Relaxed structures: Mo3Y on amorphous Al2O3

The learned potential PET-MAD made the oxide and the electrode by melting and quenching. DFT then relaxed the atoms toward forces of 0.1 eV/Å.

A periodic stack of oxide and electrode (Al58Mo46O87Y15), relaxed in r2SCAN:
206
Lattice="10.5 0 0 0 10.5 0 0 0 28.2422" pbc="T T T"
Al 2.318 6.092 0.145
Al 2.933 9.036 0.129
O 8.701 2.268 0.178
O 4.292 10.04 0.318
Al 1.431 2.851 0.373
O 8.929 5.591 0.399
O 0.648 6.54 0.388
O 8.672 8.176 0.487
Al 4.476 1.194 0.641
O 3.196 2.405 0.571
Al 8.403 10.013 0.596
O 6.321 6.542 0.667
O 0.982 1.167 1.194
O 10.49 3.67 1.152
Al 5.015 5.538 1.379
O 1.978 8.8 1.505
O 3.357 6.055 1.629
Al 7.343 7.674 1.555
Al 10.354 5.413 1.681
O 6.977 9.382 1.798
O 9.117 0.487 1.903
Al 9.138 2.321 1.961
O 5.417 1.338 2.11
O 5.746 4.422 2.488
O 7.763 3.165 2.69
Al 0.265 0.517 2.772
Al 6.141 10.406 2.923
O 1.084 5.811 2.972
O 9.213 5.257 3.096
O 7.216 6.912 3.147
Al 6.096 2.635 3.182
Al 7.467 4.951 3.193
Al 1.725 8.976 3.164
Al 2.844 6.183 3.362
O 10.184 2.034 3.538
O 10.479 9.333 3.484
O 1.958 0.208 3.671
O 4.749 6.464 3.858
O 6.862 1.061 4.053
O 5.379 9.274 4.079
O 2.462 7.758 4.167
Al 10.4 5.697 4.333
Al 6.019 7.573 4.303
O 4.893 3.01 4.496
O 3.048 4.809 4.474
Al 4.887 4.891 4.771
O 6.836 4.665 4.854
O 10.066 7.14 5.129
Al 10.22 2.58 5.22
Al 10.078 8.829 5.155
O 0.385 4.244 5.341
Al 1.954 0.335 5.427
Al 7.695 0.77 5.552
Al 4.937 9.683 5.808
O 8.693 9.798 5.771
O 3.724 0.619 5.875
O 8.487 2.382 5.867
Al 2.089 4.641 5.939
Al 4.337 2.339 6.008
Al 2.339 7.784 5.976
O 6.388 7.899 6.047
O 1.233 9.25 5.997
O 0.878 1.551 6.1
Al 7.239 3.725 6.311
O 4.861 5.496 6.49
O 3.947 8.37 6.511
O 1.979 6.231 6.612
O 6.371 10.497 6.561
O 2.991 3.294 6.797
O 5.832 2.725 6.952
Al 7.588 8.944 7.128
Al 5.151 7.109 7.33
O 7.959 4.727 7.53
O 8.784 7.671 7.541
Y 1.599 1.91 8.404
Al 7.874 6.354 8.372
Y 4.32 4.477 8.466
Y 5.962 1.049 8.728
Y 10.266 8.208 9.139
Y 8.433 3.68 9.47
Mo 5.779 6.712 10.037
Mo 7.107 8.826 10.021
Mo 8.841 0.279 10.275
Mo 0.551 5.214 10.408
Mo 2.779 6.775 10.49
Mo 4.177 9.056 10.718
Mo 5.287 2.993 10.832
Mo 3.308 1.137 11.007
Mo 0.205 1.877 10.977
Mo 2.354 3.596 11.106
Mo 8.515 6.69 11.073
Mo 1.407 10.022 11.351
Mo 5.967 0.149 11.518
Mo 7.596 2.119 11.729
Mo 4.502 5.39 11.888
Mo 0.478 7.286 12.1
Mo 7.066 4.857 12.18
Mo 9.867 4.134 12.257
Mo 8.893 9.249 12.266
Mo 2.917 7.79 12.78
Mo 1.78 5.001 13.084
Mo 9.782 1.265 13.305
Y 5.972 8.111 13.289
Mo 1.744 1.928 13.486
Mo 3.473 10.361 13.464
Y 4.723 2.752 13.663
Mo 6.992 0.656 13.886
Mo 0.728 9.362 13.883
Y 8.984 6.542 14.161
Mo 7.913 3.326 14.324
Mo 6.171 5.253 14.807
Mo 3.683 6.051 14.757
Mo 8.73 9.712 14.905
Mo 1.318 6.766 15.01
Mo 10.334 3.559 15.12
Mo 2.236 3.831 15.514
Mo 2.922 8.995 15.624
Mo 1.076 0.805 15.725
Mo 5.873 10.357 15.924
Mo 3.527 1.111 16.12
Mo 6.581 2.472 16.372
Mo 5.255 7.277 16.358
Mo 4.764 4.18 16.613
Mo 0.1 8.423 16.6
Mo 7.833 7.693 16.659
Mo 7.646 5.055 16.813
Mo 10.22 5.542 16.828
Y 8.771 0.281 17.56
Mo 4.726 9.151 17.709
Y 1.458 2.907 18.033
Y 2.459 6.526 17.995
Y 1.921 10.022 18.431
Mo 9.498 7.167 18.488
Y 5.226 1.568 18.839
Y 8.591 3.659 18.981
Y 6.079 6.532 19.041
O 2.168 6.28 20.38
O 5.025 5.154 20.668
O 9.76 7.378 20.773
O 5.567 1.699 21.138
O 7.937 4.188 21.139
Al 3.564 5.84 21.373
Al 0.732 6.619 21.413
O 6.916 6.822 21.41
Al 6.535 5.098 21.602
Al 6.437 0.217 21.85
Al 9.526 3.687 21.915
Al 8.434 7.769 21.855
O 7.356 9.194 21.907
O 0.148 5.096 22.297
O 4.184 7.204 22.389
Al 5.776 8.099 22.387
Al 5.727 2.584 22.675
O 5.093 9.782 22.73
O 1.313 7.563 22.843
O 2.813 5.14 22.855
O 7.069 1.424 23.08
O 5.969 4.391 23.185
O 9.007 7.409 23.539
O 9.187 3.227 23.586
Al 1.263 4.777 23.649
Al 2.861 6.872 23.711
O 4.51 1.947 23.812
O 6.402 7.343 23.884
Al 4.203 10.302 24.117
Al 8.184 2.031 24.303
O 1.365 3.158 24.403
Al 5.755 5.774 24.415
Al 0.105 7.413 24.379
O 2.578 0.548 24.507
Al 2.877 2.306 24.538
O 1.343 6.156 24.79
O 3.27 8.62 24.833
O 4.143 6.194 24.991
Al 7.869 7.423 25.022
O 0.306 9.156 24.973
O 9.508 1.171 25.177
Al 1.91 9.674 25.384
O 7.823 9.23 25.47
O 5.177 0.145 25.554
O 6.995 2.229 25.627
Al 0.047 2.664 25.602
Al 5.257 1.917 25.722
O 6.908 5.916 25.781
Al 9.397 9.98 25.768
O 3.78 2.952 25.897
O 9.433 7.191 26.037
Al 4.15 7.561 26.1
O 9.783 3.976 26.347
Al 6.378 9.687 26.477
O 5.635 8.162 26.648
O 0.996 1.985 27
O 1.948 9.897 27.119
Al 6.49 5.469 27.442
Al 7.182 2.135 27.499
O 3.073 7.445 27.488
O 9.756 10.127 27.496
O 5.352 2.096 27.582
Al 3.778 3.556 27.565
O 7.239 3.948 27.63
O 7.186 0.236 27.663
Al 9.639 6.993 27.781
Al 0.732 0.457 27.866
Al 9.024 3.972 27.877
O 2.206 4.407 27.868
O 4.811 4.938 27.89

A periodic stack of oxide and electrode (Al58Mo46O87Y15), relaxed in r2SCAN:
206
Lattice="10.5 0 0 0 10.5 0 0 0 27.5163" pbc="T T T"
O 9.812 0.56 0.054
O 2.016 9.38 0.144
O 7.034 2.21 0.235
O 6.64 7.265 0.294
Al 1.996 7.55 0.527
O 2.226 1.29 0.714
Al 8.142 0.902 0.777
Al 0.28 9.632 0.752
O 3.877 7.665 0.871
O 4.915 3.346 1.002
Al 6.681 4.02 1.054
O 0.045 2.83 1.24
Al 1.233 4.281 1.283
O 2.112 5.952 1.362
O 0.451 7.977 1.505
O 10.207 5.119 1.893
Al 6.923 7.062 2.062
O 6.241 5.45 2.167
Al 2.371 0.383 2.295
O 8.393 0.602 2.438
O 7.735 3.616 2.42
Al 9.456 3.584 2.363
O 0.633 0.062 2.503
Al 3.954 3.093 2.487
Al 10.251 6.74 2.546
Al 4.191 8.062 2.562
O 2.419 3.96 2.691
O 5.926 8.402 2.812
O 8.519 7.159 2.87
O 3.516 1.475 3.147
Al 2.48 5.692 3.051
O 3.12 9.331 3.217
Al 9.784 0.86 3.426
O 3.895 6.568 3.572
O 9.886 2.64 3.788
O 5.053 3.467 3.772
Al 6.605 4.343 3.753
O 1.072 6.465 3.776
Al 6.17 9.278 4.439
O 5.945 0.523 4.719
O 9.148 5.253 4.664
O 6.57 6.011 4.707
Al 8.275 6.8 4.708
Al 4.314 1.487 4.78
O 7.424 3.258 5.024
O 9.568 0.259 5.105
Al 9.161 3.599 5.129
Al 4.905 6.549 5.085
O 7.595 8.564 5.116
Al 3.146 9.122 5.138
O 4.8 8.377 5.204
Al 0.845 6.817 5.491
O 9.802 7.645 5.452
O 3.225 0.309 5.683
Al 6.711 1.853 5.799
Al 9.095 9.199 5.836
O 2.151 7.938 5.948
O 5.061 2.369 6.173
O 2.562 2.906 6.217
O 4.341 5.522 6.394
O 10.067 2.93 6.463
O 1.145 5.466 6.557
Al 9.652 1.103 6.806
Al 1.093 3.733 7.043
Al 4.102 3.697 6.971
Al 2.533 1.255 7.148
O 7.847 1.534 7.086
O 0.847 0.755 7.324
O 9.241 9.789 7.469
Y 2.646 6.436 8.021
Y 6.074 5.842 8.36
Y 7.139 2.272 9.179
Y 8.196 8.946 9.233
Mo 2.17 3.021 9.388
Y 0.731 10.452 9.414
Mo 4.345 4.097 9.588
Mo 5.129 8.244 9.77
Mo 3.898 1.08 9.988
Y 9.41 5.552 10.124
Mo 3.098 9.304 10.831
Mo 5.97 10.236 10.774
Mo 1.493 7.269 10.894
Mo 3.971 6.296 11.008
Mo 0.079 2.771 11.056
Mo 8.56 0.925 11.291
Mo 2.009 4.519 11.352
Mo 6.512 4.765 11.391
Mo 6.768 7.278 11.509
Mo 4.335 3.069 11.868
Mo 9.853 8.197 11.863
Mo 2.099 1.614 12.001
Mo 6.283 1.486 12.439
Mo 8.587 3.445 12.368
Mo 10.263 0.461 13.008
Mo 0.14 5.518 12.959
Mo 1.7 9.428 12.961
Mo 7.856 9.459 13.021
Y 4.73 8.899 13.216
Mo 2.297 6.976 13.303
Mo 8.211 6.236 13.358
Mo 5.18 5.853 13.538
Mo 2.999 4.464 13.812
Mo 0.585 3.083 13.981
Mo 6.444 3.604 13.974
Y 3.791 1.429 14.443
Mo 8.473 1.638 14.351
Mo 10.222 8.188 14.383
Mo 6.978 7.982 14.885
Mo 9.012 4.342 15.138
Mo 6.516 0.305 15.34
Mo 0.834 0.536 15.445
Mo 2.401 9.04 15.549
Mo 4.332 6.735 15.804
Mo 6.771 5.539 15.939
Mo 8.883 9.984 15.994
Mo 4.141 4.151 16.051
Y 1.268 5.696 16.117
Mo 4.816 9.2 16.229
Mo 1.708 2.87 16.267
Mo 8.814 6.819 16.348
Mo 6.633 2.881 16.429
Mo 9.681 2.34 16.664
Mo 0.119 8.371 16.85
Y 4.202 1.234 17.691
Mo 7.822 1.489 17.961
Y 7.026 8.351 18.163
Y 2.732 8.29 18.454
Y 0.412 0.48 18.594
Y 5.298 4.708 18.727
Y 8.938 4.297 18.817
Al 3.013 0.158 20.21
O 1.611 9.507 20.211
O 4.405 1.445 20.328
O 7.376 8.221 20.337
O 7.184 0.383 20.552
Al 8.533 1.821 20.718
O 9.7 0.306 20.796
O 9.855 3.139 20.817
O 4.458 4.057 20.759
O 1.971 1.566 20.928
Al 7.206 6.554 21.048
Al 8.286 9.526 21.083
O 4.325 9.575 21.092
Al 5.56 0.414 21.209
Al 3.447 2.679 21.277
O 5.286 6.675 21.412
Al 0.433 9.688 21.462
O 9.757 8.416 21.647
Al 0.796 2.714 21.686
O 2.089 3.903 21.94
O 6.953 4.68 22.008
Al 5.249 4.997 21.988
Al 4.249 8.017 21.963
O 2.584 7.68 22.272
O 8.133 2.054 22.608
O 7.662 7.026 22.847
O 5.788 0.881 22.868
O 7.927 9.605 22.87
O 3.742 2.412 23.116
Al 7.951 3.765 23.105
Al 9.004 8.125 23.233
O 0.983 9.936 23.151
O 0.546 2.197 23.423
Al 2.984 3.978 23.453
O 5.089 8.393 23.527
Al 7.511 0.661 23.646
O 4.503 4.902 23.612
Al 1.566 8.223 23.55
O 9.399 4.39 23.921
Al 6.588 7.644 24.107
O 10.475 7.597 24.13
Al 0.414 0.67 24.345
Al 4.823 1.486 24.278
Al 0.284 3.557 24.536
O 7.096 3.877 24.687
O 1.859 4.425 24.718
O 9.196 0.313 24.757
Al 4.01 9.028 24.784
O 3.73 0.242 25.046
O 2.502 8.315 24.966
O 6.41 0.647 25.142
Al 5.469 4.633 25.178
O 7.896 8.275 25.222
O 6.231 6.35 25.291
O 4.854 2.895 25.61
Al 8.56 4.246 25.747
O 1.323 1.057 25.842
Al 10.46 7.196 25.866
O 9.962 3.112 26.054
O 9.186 5.994 26.085
O 5.083 8.641 26.145
Al 8.782 9.723 26.107
Al 2.427 5.1 26.322
O 4.165 5.571 26.385
Al 7.576 6.582 26.471
Al 5.921 10.157 26.528
O 1.449 6.582 26.572
O 10.04 8.676 26.737
Al 2.787 0.35 26.774
O 7.332 4.771 27.083
Al 4.95 7.093 27.057
Al 5.311 2.227 27.213
O 1.819 3.754 27.239
Al 0.61 2.075 27.251
O 7.481 10.033 27.318
O 4.66 0.593 27.371

A periodic stack of oxide and electrode (Al58Mo46O87Y15), relaxed in r2SCAN:
206
Lattice="10.5 0 0 0 10.5 0 0 0 27.6672" pbc="T T T"
O 8.794 8.122 0.052
O 0.274 10.102 0.221
O 8.574 1.604 0.256
O 3.015 5.578 0.399
O 6.396 10.389 0.434
O 6.347 7.301 0.844
Al 7.193 8.804 0.779
Al 10.111 1.018 0.878
Al 9.984 7.1 0.96
Al 7.088 5.785 1.184
O 1.096 1.792 1.542
Al 2.835 1.399 1.557
Al 2.375 8.741 1.603
Al 7.571 0.929 1.716
Al 3.924 5.809 1.807
O 5.577 4.958 1.972
O 0.938 7.607 1.955
O 8.777 6.29 2.095
O 3.569 2.796 2.329
O 7.796 9.63 2.29
O 6.475 2.09 2.379
O 3.57 7.563 2.394
O 9.292 1.224 2.512
O 2.774 10.304 2.463
Al 5.282 3.259 2.649
Al 0.28 1.787 3.179
O 2.827 5.261 3.165
Al 1.779 6.704 3.355
O 0.897 3.283 3.777
Al 9.159 6.199 3.839
O 5.986 8.132 3.83
Al 2.77 3.516 3.928
Al 7.475 9.104 3.918
Al 4.187 8.074 4.104
O 0.816 0.501 4.242
O 0.404 6.115 4.294
Al 2.688 0.112 4.414
O 4.752 3.673 4.359
O 2.271 8.065 4.438
O 9.002 4.622 4.592
O 8.247 7.539 4.602
O 3.165 1.791 4.688
O 4.252 9.712 4.849
Al 0.385 4.397 5.054
O 4.589 6.661 5.21
Al 6.446 7.097 5.246
O 7.37 10.282 5.229
Al 4.996 4.984 5.5
O 6.699 5.373 5.649
O 2.194 4.231 5.668
Al 0.119 0.103 5.825
Al 4.372 2.302 5.91
Al 1.407 8.354 5.963
O 10.181 8.871 5.957
Al 5.629 9.909 6.128
O 5.745 1.297 6.17
Al 8.291 4.674 6.241
O 1.922 10.119 6.194
Al 7.544 1.238 6.534
O 9.46 1.223 6.504
O 6.61 8.251 6.57
O 10.182 4.095 6.703
Al 8.551 8.094 6.838
O 4.593 3.942 6.855
O 7.825 3.082 7.042
O 8.728 6.275 7.056
O 1.863 7.295 7.21
O 3.234 1.932 7.322
Al 2.778 3.909 7.396
O 4.458 9.752 7.556
Al 2.839 0.174 7.73
Al 9.639 2.671 7.762
Y 0.362 5.905 7.973
O 7.282 0.417 8.113
Y 3.558 7.676 8.591
Y 5.818 3.848 8.975
Y 9.055 10.208 9.224
Y 5.526 0.061 9.541
Mo 3.058 2.296 9.553
Y 7.695 6.854 9.661
Mo 0.717 2.007 10.04
Mo 2.508 4.733 9.991
Mo 1.74 10.168 10.069
Y 9.606 4.302 10.872
Mo 4.481 5.938 11.137
Y 0.494 7.243 11.116
Mo 4.725 2.664 11.52
Mo 3.408 8.715 11.537
Mo 5.87 8.143 11.624
Mo 2.828 0.888 11.945
Mo 8.196 1.31 11.985
Mo 8.313 9.145 12.033
Mo 6.633 4.871 12.063
Mo 0.25 9.993 12.163
Mo 2.261 3.803 12.41
Mo 5.828 0.308 12.575
Mo 0.175 2.049 12.616
Mo 8.289 6.484 13.182
Mo 6.348 2.595 13.701
Mo 8.689 3.733 13.715
Mo 4.404 4.569 13.651
Y 2.375 6.892 13.691
Mo 5.496 6.981 13.927
Mo 4.148 9.406 13.886
Mo 0.218 4.914 14.041
Mo 3.556 1.855 14.183
Mo 7.082 8.968 14.223
Mo 8.796 0.699 14.36
Mo 1.507 0.064 14.461
Y 10.06 8.179 14.913
Mo 0.412 2.38 15.102
Mo 6.622 4.862 15.083
Mo 6.068 0.699 15.351
Mo 2.589 4.209 15.441
Mo 7.857 2.663 16.122
Mo 9.104 5.333 16.11
Mo 4.794 3.047 16.243
Mo 7.371 7.113 16.198
Mo 3.676 0.128 16.344
Mo 4.308 6.17 16.252
Mo 5.297 8.735 16.42
Mo 2.289 8.286 16.49
Mo 1.398 6.106 16.591
Mo 8.153 9.805 16.856
Mo 0.756 10.341 16.912
Mo 2.402 1.942 17.087
Mo 0.28 3.876 17.249
Mo 9.497 1.518 17.537
Y 6.188 1.216 18.444
Y 6.602 4.867 18.364
Mo 6.81 8.476 18.377
Y 9.918 7.362 18.487
Y 2.987 4.687 18.887
Y 3.373 9.956 19.183
Al 1.059 2.002 19.265
O 8.605 1.342 19.442
Al 8.357 10.081 19.862
O 6.338 2.817 20.241
O 4.814 0.622 20.592
O 9.451 6.455 20.617
O 6.776 5.648 20.675
Al 7.837 2.083 20.833
O 2.97 6.123 20.849
O 9.815 9.326 20.765
O 2.149 9.117 20.85
O 3.502 3.51 20.969
O 0.663 1.472 21.065
O 4.886 8.263 21.147
Al 4.829 2.35 21.174
Al 8.393 5.143 21.192
Al 0.794 10.161 21.338
O 7.462 0.427 21.377
O 8.957 3.37 21.431
Al 3.138 7.774 21.459
Al 5.946 9.913 21.503
Al 6.191 7.077 21.594
Al 9.225 7.887 21.668
O 7.509 8.217 21.832
Al 0.151 2.929 21.99
Al 2.779 4.771 21.971
O 0.937 4.56 22.262
O 5.282 2.382 22.91
O 8.537 5.51 22.947
O 10.449 7.425 22.968
O 0.683 10.007 23.104
O 2.973 0.941 23.18
O 2.729 7.542 23.161
O 5.485 10.048 23.216
Al 10.329 5.683 23.252
O 5.801 6.645 23.287
O 3.741 4.913 23.481
O 0.396 2.361 23.698
Al 1.466 0.868 23.929
Al 4.531 1.002 23.927
Al 1.12 8.45 23.945
Al 4.924 3.668 24.122
Al 4.004 6.62 24.116
Al 7.184 5.819 24.16
O 6.323 4.458 24.72
Al 5.842 9.272 24.787
O 0.08 5.081 24.861
O 3.988 2.522 25.089
O 2.262 9.212 25.111
Al 0.282 3.332 25.201
O 4.736 7.918 25.239
O 8.326 6.46 25.439
O 7.429 9.052 25.36
O 5.042 0.187 25.539
O 10.445 8.645 25.47
O 2.686 6.475 25.591
O 1.436 1.049 25.742
Al 8.78 8.177 25.896
O 9.237 3.404 26.048
Al 3.222 8.105 26.093
Al 2.767 2.193 26.272
O 1.692 3.636 26.319
Al 9.254 5.22 26.355
Al 1.126 9.745 26.437
Al 1.875 5.417 26.798
O 6.224 2.47 26.944
Al 5.409 0.979 27.075
Al 7.826 2.997 27.102
O 0.117 5.941 27.371
O 2.551 8.823 27.539
O 3.612 1.37 27.625
O 7.93 4.751 27.664

A periodic stack of oxide and electrode (Al58Mo46O87Y15), relaxed in r2SCAN:
206
Lattice="10.5 0 0 0 10.5 0 0 0 27.3262" pbc="T T T"
O 8.288 0.358 0.252
Al 5.025 4.982 0.419
Al 7.853 6.838 0.411
O 6.115 6.319 0.536
O 4.012 8.118 0.472
O 5.445 3.278 0.749
O 3.313 5.121 0.867
Al 2.287 7.43 1.035
O 4.567 0.689 1.239
O 7.197 8.536 1.185
O 0.841 6.159 1.266
Al 0.795 2.029 1.364
Al 2.996 10.236 1.413
Al 7.064 3.074 1.517
Al 5.513 7.839 1.611
O 1.758 8.975 1.834
Al 8.606 0.651 1.94
O 1.668 3.414 1.871
O 8.652 6.722 2.043
O 2.043 1.023 2.179
O 7.027 1.417 2.324
O 9.487 9.71 2.329
O 9.844 1.881 2.371
Al 2.244 5.013 2.426
O 7.149 4.362 2.638
Al 10.236 6.258 2.671
O 2.895 6.725 2.656
Al 8.421 8.376 2.665
O 5.048 9.263 2.664
Al 5.457 0.562 2.86
Al 2.733 2.436 3.22
O 5.806 6.978 3.195
Al 0.691 9.201 3.384
O 3.402 4.099 3.501
O 0.71 5.214 3.688
O 10.113 7.738 3.686
O 4.248 1.608 3.767
Al 6.715 5.564 3.798
Al 10.389 1.647 4.061
Al 5.856 8.697 4.247
Al 3.174 7.261 4.278
O 7.685 8.529 4.263
O 1.437 2.392 4.489
O 2.088 8.655 4.471
O 0.219 10.485 4.482
O 5.932 10.486 4.587
O 8.969 1.635 5.045
Al 3.95 4.485 5.13
O 5.677 4.879 5.143
O 7.912 6.11 5.089
O 4.418 8.172 5.23
Al 9.054 7.577 5.253
Al 4.851 1.122 5.424
O 2.763 5.862 5.364
Al 0.988 5.368 5.456
Al 3.054 9.233 5.853
Al 9.767 0.207 6.145
O 10.461 6.629 6.085
O 3.419 3.206 6.241
O 3.534 0.331 6.271
Al 7.766 2.078 6.271
Al 1.723 2.497 6.285
O 5.992 2.077 6.389
O 9.664 8.911 6.372
O 0.651 3.97 6.546
Al 7.019 5.194 6.47
O 8.223 3.782 6.574
O 0.747 1.084 6.863
O 2.144 8.596 7.237
O 8.421 0.766 7.265
Al 0.379 7.903 7.366
Al 9.63 4.055 7.713
Y 4.853 3.067 8.141
Y 1.851 0.073 8.46
Y 3.167 7.161 9.057
Y 8.054 0.685 9.391
Y 6.599 6 9.61
Y 1.549 3.541 9.853
Y 10.393 6.533 10.061
Mo 8.985 3.583 10.333
Mo 5.639 8.921 10.679
Mo 0.033 9.572 10.746
Y 3.845 1.069 11.03
Mo 8.229 8.553 11.036
Mo 6.63 3.024 11.066
Mo 4.162 4.361 11.237
Mo 10.434 1.528 11.505
Mo 2.565 8.477 11.578
Mo 8.327 5.464 11.91
Mo 2.183 5.754 12.125
Mo 6.526 0.287 12.215
Mo 4.65 7.006 12.174
Mo 10.461 4.277 12.634
Mo 2.306 2.958 12.89
Mo 6.116 4.733 12.932
Mo 1.558 10.266 12.9
Mo 8.236 2.452 13.057
Mo 7.09 7.835 13.136
Mo 8.993 10.289 13.069
Y 10.4 7.539 13.215
Mo 4.461 9.311 13.309
Mo 5.005 2.484 13.603
Mo 0.345 1.808 14.149
Mo 3.787 5.194 14.064
Mo 8.15 5.752 14.427
Mo 3.36 0.701 14.626
Mo 2.66 7.752 14.572
Mo 6.43 10.34 14.71
Mo 1.166 4.979 14.821
Mo 5.663 7.395 15.248
Mo 7.004 3.021 15.252
Mo 0.75 9.734 15.344
Mo 8.493 8.536 15.438
Mo 2.809 3.109 15.523
Mo 9.382 3.808 15.567
Mo 8.573 0.883 15.703
Mo 5.278 4.69 16.101
Mo 0.083 7.218 16.316
Mo 3.987 9.046 16.352
Mo 5.194 1.434 16.452
Mo 0.459 2.161 16.6
Mo 3.087 6.093 16.583
Mo 7.607 5.976 16.828
Mo 2.292 0.458 16.993
Mo 6.957 9.191 17.141
Mo 1.904 7.927 17.776
Y 0.413 4.889 18.022
Y 7.596 2.36 18.183
Y 10.063 10.034 18.215
Y 3.722 3.266 18.26
Mo 8.651 7.572 18.277
Y 5.448 6.888 18.804
Y 4.753 10.275 18.901
O 9.715 5.44 19.771
Al 0.106 7.082 20.228
O 0.254 0.34 20.315
O 3.29 0.372 20.541
O 8.155 1.776 20.506
O 9.014 7.822 20.697
Al 1.715 9.987 20.766
O 1.468 8.227 20.896
Al 9.802 1.528 21.126
O 6.071 7.422 21.079
O 5.26 2.715 21.248
Al 9.303 4.561 21.175
O 10.495 3.199 21.292
O 1.071 5.848 21.536
Al 3.832 1.634 21.596
Al 6.987 2.502 21.616
O 2.91 3.156 21.671
O 7.723 4.065 21.734
Al 7.616 8.133 21.724
Al 1.453 4.098 21.838
Al 2.324 7.118 22.042
O 3.6 5.784 22.073
Al 4.427 4.161 22.181
O 3.784 8.241 22.337
Al 5.04 6.901 22.479
O 7.455 9.668 22.515
O 9.315 5.548 22.648
O 1.852 10.293 22.614
O 5.822 5.227 22.722
O 9.706 0.922 22.853
O 4.307 0.766 23.114
Al 7.601 5.369 23.108
Al 3.454 9.704 23.212
O 6.92 1.775 23.25
O 7.482 7.198 23.343
Al 8.073 0.415 23.489
O 1.182 4.344 23.556
Al 0.259 5.913 23.553
Al 0.678 0.479 23.728
O 1.359 7.326 23.668
O 4.655 3.437 23.846
Al 5.35 1.831 24.153
O 5.199 6.815 24.459
O 1.365 1.852 24.645
Al 5.364 4.969 24.609
O 3.291 8.974 24.82
Al 0.602 3.462 24.942
O 7.197 4.814 24.867
Al 6.689 7.696 24.881
O 10.053 5.641 25.128
Al 1.617 8.344 25.116
O 8.303 0.259 25.23
O 0.831 9.947 25.156
O 9.438 2.971 25.262
O 5.397 1.376 25.793
O 5.917 9.147 25.832
Al 8.533 4.351 26
O 4.416 4.702 26.082
Al 1.722 0.927 26.17
O 7.971 7.847 26.161
Al 4.197 9.162 26.322
Al 8.94 1.599 26.427
O 1.233 4.355 26.378
O 1.484 7.355 26.58
Al 7.558 9.6 26.576
O 2.965 2.323 26.821
Al 2.866 4.079 26.821
Al 0.281 5.907 26.77
O 2.86 10.265 26.933
O 0.271 1.461 27.113
O 8.997 5.536 27.244
Al 4.651 1.867 27.255
O 8.06 3.006 27.304
